Relaxed structures: La4Ni3Sb8

One point defect at a time was put into La4Ni3Sb8: Ni vacancy (site 1 of 2); Sb vacancy (site 2 of 3). The perfect cell has 30 atoms. Its lattice was held, and the atoms relaxed.

La4Ni3Sb8 (Fmm2), relaxed in r2SCAN+rVV10:
{"group": "Fmm2", "cell": {"a": 8.785, "b": 8.785, "c": 19.981}, "sites": [["La", "8c", 0, 0.2489, 0.8799], ["La", "8d", 0.2488, 0, 0.1201], ["Ni", "4a", 0, 0, 0], ["Ni", "8b", 0.25, 0.25, 0.5], ["Sb", "4a", 0, 0, 0.2498], ["Sb", "4a", 0, 0, 0.7502], ["Sb", "8b", 0.25, 0.25, 0.25], ["Sb", "8c", 0, 0.2447, 0.56], ["Sb", "8d", 0.2448, 0, 0.44]]}

A neutral Ni vacancy (site 1 of 2) in La4Ni3Sb8 (Fmm2), 30-atom cell, relaxed in r2SCAN:
{"group": "Amm2", "cell": {"a": 8.823, "b": 8.823, "c": 20.109}, "sites": [["La", "4c", 0.2452, 0, 0.1183], ["La", "4c", 0.2458, 0, 0.6193], ["La", "4d", 0, 0.2455, 0.8824], ["La", "4e", 0.5, 0.2465, 0.88], ["Ni", "2b", 0.5, 0, 0.5001], ["Ni", "8f", 0.2494, 0.2493, 0], ["Sb", "2a", 0, 0, 0.2511], ["Sb", "2a", 0, 0, 0.7511], ["Sb", "2b", 0.5, 0, 0.2494], ["Sb", "2b", 0.5, 0, 0.7485], ["Sb", "4c", 0.2468, 0, 0.4407], ["Sb", "4c", 0.2529, 0, 0.9409], ["Sb", "4d", 0, 0.248, 0.5591], ["Sb", "4e", 0.5, 0.2464, 0.0593], ["Sb", "8f", 0.2495, 0.2499, 0.25]]}

A neutral Ni vacancy (site 1 of 2) in La4Ni3Sb8 (Fmm2), 30-atom cell, relaxed in PBEsol:
{"group": "Amm2", "cell": {"a": 8.734, "b": 8.734, "c": 19.642}, "sites": [["La", "4c", 0.2449, 0, 0.882], ["La", "4c", 0.2467, 0, 0.3814], ["La", "4d", 0, 0.2451, 0.1172], ["La", "4e", 0.5, 0.2476, 0.1194], ["Ni", "2b", 0.5, 0, 0.4999], ["Ni", "8f", 0.251, 0.2491, 0.5], ["Sb", "2a", 0, 0, 0.2492], ["Sb", "2a", 0, 0, 0.7487], ["Sb", "2b", 0.5, 0, 0.2514], ["Sb", "2b", 0.5, 0, 0.7507], ["Sb", "4c", 0.2448, 0, 0.5622], ["Sb", "4c", 0.2543, 0, 0.0602], ["Sb", "4d", 0, 0.2472, 0.4398], ["Sb", "4e", 0.5, 0.2445, 0.9378], ["Sb", "8f", 0.2495, 0.2499, 0.25]]}

A neutral Ni vacancy (site 1 of 2) in La4Ni3Sb8 (Fmm2), 30-atom cell, relaxed in r2SCAN+rVV10:
{"group": "Amm2", "cell": {"a": 8.785, "b": 8.785, "c": 19.981}, "sites": [["La", "4c", 0.2452, 0, 0.1183], ["La", "4c", 0.2461, 0, 0.6193], ["La", "4d", 0, 0.2455, 0.8824], ["La", "4e", 0.5, 0.2467, 0.88], ["Ni", "2b", 0.5, 0, 0.5001], ["Ni", "8f", 0.2499, 0.2497, 0], ["Sb", "2a", 0, 0, 0.2512], ["Sb", "2a", 0, 0, 0.751], ["Sb", "2b", 0.5, 0, 0.2494], ["Sb", "2b", 0.5, 0, 0.7485], ["Sb", "4c", 0.2462, 0, 0.44], ["Sb", "4c", 0.2531, 0, 0.9407], ["Sb", "4d", 0, 0.2478, 0.5593], ["Sb", "4e", 0.5, 0.2458, 0.06], ["Sb", "8f", 0.2495, 0.2499, 0.25]]}

A neutral Sb vacancy (site 2 of 3) in La4Ni3Sb8 (Fmm2), 30-atom cell, relaxed in r2SCAN:
{"group": "Amm2", "cell": {"a": 8.823, "b": 8.823, "c": 20.109}, "sites": [["La", "4c", 0.245, 0, 0.6204], ["La", "4c", 0.2491, 0, 0.1209], ["La", "4d", 0, 0.2482, 0.879], ["La", "4e", 0.5, 0.2434, 0.3795], ["Ni", "2a", 0, 0, 0.9987], ["Ni", "2b", 0.5, 0, 0.501], ["Ni", "8f", 0.2501, 0.2492, 0], ["Sb", "2a", 0, 0, 0.2499], ["Sb", "2a", 0, 0, 0.7506], ["Sb", "2b", 0.5, 0, 0.2495], ["Sb", "4c", 0.2456, 0, 0.4409], ["Sb", "4c", 0.2583, 0, 0.9399], ["Sb", "4d", 0, 0.2456, 0.5596], ["Sb", "4e", 0.5, 0.2463, 0.0598], ["Sb", "8f", 0.2542, 0.2463, 0.75]]}

A neutral Sb vacancy (site 2 of 3) in La4Ni3Sb8 (Fmm2), 30-atom cell, relaxed in PBEsol:
{"group": "Amm2", "cell": {"a": 8.734, "b": 8.734, "c": 19.642}, "sites": [["La", "4c", 0.2474, 0, 0.3803], ["La", "4c", 0.2484, 0, 0.8801], ["La", "4d", 0, 0.2477, 0.1199], ["La", "4e", 0.5, 0.2436, 0.6197], ["Ni", "2a", 0, 0, 0.0008], ["Ni", "2b", 0.5, 0, 0.4992], ["Ni", "8f", 0.2497, 0.2494, 0], ["Sb", "2a", 0, 0, 0.2495], ["Sb", "2a", 0, 0, 0.75], ["Sb", "2b", 0.5, 0, 0.7506], ["Sb", "4c", 0.2435, 0, 0.5613], ["Sb", "4c", 0.2596, 0, 0.062], ["Sb", "4d", 0, 0.2433, 0.4381], ["Sb", "4e", 0.5, 0.2439, 0.9385], ["Sb", "8f", 0.2544, 0.2461, 0.2499]]}

A neutral Sb vacancy (site 2 of 3) in La4Ni3Sb8 (Fmm2), 30-atom cell, relaxed in r2SCAN+rVV10:
{"group": "Amm2", "cell": {"a": 8.785, "b": 8.785, "c": 19.981}, "sites": [["La", "4c", 0.2461, 0, 0.6205], ["La", "4c", 0.2489, 0, 0.1208], ["La", "4d", 0, 0.2481, 0.8792], ["La", "4e", 0.5, 0.2439, 0.3795], ["Ni", "2a", 0, 0, 0.9989], ["Ni", "2b", 0.5, 0, 0.5007], ["Ni", "8f", 0.2499, 0.2492, 0], ["Sb", "2a", 0, 0, 0.25], ["Sb", "2a", 0, 0, 0.7506], ["Sb", "2b", 0.5, 0, 0.2495], ["Sb", "4c", 0.2448, 0, 0.4405], ["Sb", "4c", 0.2587, 0, 0.9395], ["Sb", "4d", 0, 0.2447, 0.5601], ["Sb", "4e", 0.5, 0.2455, 0.0602], ["Sb", "8f", 0.2547, 0.2457, 0.75]]}
